Relaxed crystal structures

SiSeS (P21/c), relaxed in optB86b-vdW:
{"group": "P2_1/c", "cell": {"a": 6.627, "b": 7.666, "c": 6.185, "beta": 108.04}, "sites": [["Si", "4e", 0.1286, 0.1317, 0.1281], ["Se", "4e", 0.2718, 0.1243, 0.5187], ["S", "4e", 0.2121, 0.6158, 0.513]]}

Si2S3Cl2 (C2/m), relaxed in optB86b-vdW:
{"group": "C2/m", "cell": {"a": 5.98, "b": 10.46, "c": 12.225, "beta": 102.82}, "sites": [["Si", "8j", 0.0838, 0.3344, 0.2094], ["Cl", "8j", 0.1583, 0.3369, 0.3809], ["S", "4i", 0.3933, 0, 0.1381], ["S", "8j", 0.8857, 0.1701, 0.1416]]}

B4Se3S3 (P-62c), relaxed in optB86b-vdW:
{"group": "P-62c", "cell": {"a": 8.492, "c": 7.32}, "sites": [["B", "2d", "2/3", "1/3", 0.25], ["B", "6h", 0.4089, 0.4991, 0.25], ["Se", "6h", 0.6065, 0.7481, 0.25], ["S", "6h", 0.4371, 0.2987, 0.25]]}

B2S3 (P-62c), relaxed in optB86b-vdW:
{"group": "P-62c", "cell": {"a": 8.256, "c": 7.196}, "sites": [["B", "2d", "2/3", "1/3", 0.25], ["B", "6h", 0.4012, 0.5021, 0.25], ["S", "6h", 0.591, 0.7389, 0.25], ["S", "6h", 0.4291, 0.2946, 0.25]]}

B2S3 (Ama2), relaxed in optB86b-vdW:
{"group": "Ama2", "cell": {"a": 6.999, "b": 14.321, "c": 8.235}, "sites": [["B", "4b", 0.25, 0.0581, 0], ["B", "4b", 0.25, 0.1431, 0.3491], ["B", "4b", 0.25, 0.1916, 0.6991], ["B", "4b", 0.25, 0.3417, 0.4522], ["S", "4b", 0.25, 0.0392, 0.2183], ["S", "4b", 0.25, 0.0969, 0.5562], ["S", "4b", 0.25, 0.177, 0.9214], ["S", "4b", 0.25, 0.2619, 0.2787], ["S", "4b", 0.25, 0.3177, 0.6665], ["S", "4b", 0.25, 0.4587, 0.3613]]}

WSeS (P63mc), relaxed in optB86b-vdW:
{"group": "P6_3mc", "cell": {"a": 3.233, "c": 12.756}, "sites": [["W", "2b", "1/3", "2/3", 0.25], ["S", "2b", "1/3", "2/3", 0.6292], ["Se", "2b", "1/3", "2/3", 0.885]]}

WSeS (P31c), relaxed in optB86b-vdW:
{"group": "P31c", "cell": {"a": 8.553, "c": 13.307}, "sites": [["W", "2b", "1/3", "2/3", 0.25], ["W", "6c", 0.4769, 0.0955, 0.25], ["W", "6c", 0.1901, 0.2389, 0.25], ["S", "2b", "2/3", "1/3", 0.1337], ["S", "6c", 0.8102, 0.7611, 0.1346], ["S", "6c", 0.5235, 0.9041, 0.1339], ["Se", "2b", "2/3", "1/3", 0.3798], ["Se", "6c", 0.8102, 0.7612, 0.379], ["Se", "6c", 0.5235, 0.9041, 0.3796]]}

B2SeS (P3m1), relaxed in optB86b-vdW:
{"group": "P3m1", "cell": {"a": 3.167, "c": 6.99}, "sites": [["B", "1a", 0, 0, 0.378], ["B", "1a", 0, 0, 0.6195], ["S", "1b", "1/3", "2/3", 0.2599], ["Se", "1c", "2/3", "1/3", 0.7565]]}

WSeS (P321), relaxed in optB86b-vdW:
{"group": "P321", "cell": {"a": 8.553, "c": 13.341}, "sites": [["W", "2d", "1/3", "2/3", 0.2396], ["W", "6g", 0.4769, 0.0955, 0.2396], ["W", "6g", 0.1902, 0.2388, 0.2396], ["S", "2d", "2/3", "1/3", 0.1236], ["S", "6g", 0.8102, 0.7611, 0.1245], ["S", "6g", 0.5235, 0.9041, 0.1238], ["Se", "2d", "2/3", "1/3", 0.3689], ["Se", "6g", 0.8102, 0.7612, 0.3682], ["Se", "6g", 0.5235, 0.9042, 0.3688]]}

WSeS (P321), relaxed in optB86b-vdW:
{"group": "P321", "cell": {"a": 11.656, "c": 13.339}, "sites": [["W", "2d", "1/3", "2/3", 0.2396], ["W", "6g", 0.4099, 0.9742, 0.2396], ["W", "6g", 0.4873, 0.2814, 0.2396], ["W", "6g", 0.6409, 0.8972, 0.2396], ["W", "6g", 0.8722, 0.8204, 0.2396], ["S", "2d", "2/3", "1/3", 0.1235], ["S", "6g", 0.7437, 0.6415, 0.1237], ["S", "6g", 0.8202, 0.9479, 0.1241], ["S", "6g", 0.9736, 0.5637, 0.1247], ["S", "6g", 0.2055, 0.4876, 0.1238], ["Se", "2d", "2/3", "1/3", 0.369], ["Se", "6g", 0.7437, 0.6414, 0.3687], ["Se", "6g", 0.8202, 0.948, 0.3685], ["Se", "6g", 0.9737, 0.5638, 0.368], ["Se", "6g", 0.2055, 0.4875, 0.3687]]}

Ga2SeS (P321), relaxed in optB86b-vdW:
{"group": "P321", "cell": {"a": 9.771, "c": 16.357}, "sites": [["Ga", "2d", "1/3", "2/3", 0.1673], ["Ga", "6g", 0.4783, 0.0959, 0.1674], ["Ga", "6g", 0.1907, 0.2402, 0.1676], ["Ga", "2d", "1/3", "2/3", 0.3174], ["Ga", "6g", 0.4785, 0.0959, 0.3176], ["Ga", "6g", 0.1907, 0.2403, 0.3172], ["S", "2d", "2/3", "1/3", 0.1017], ["S", "6g", 0.8103, 0.7606, 0.1046], ["S", "6g", 0.523, 0.9037, 0.1022], ["Se", "2d", "2/3", "1/3", 0.3939], ["Se", "6g", 0.8103, 0.7608, 0.391], ["Se", "6g", 0.523, 0.9037, 0.3933]]}
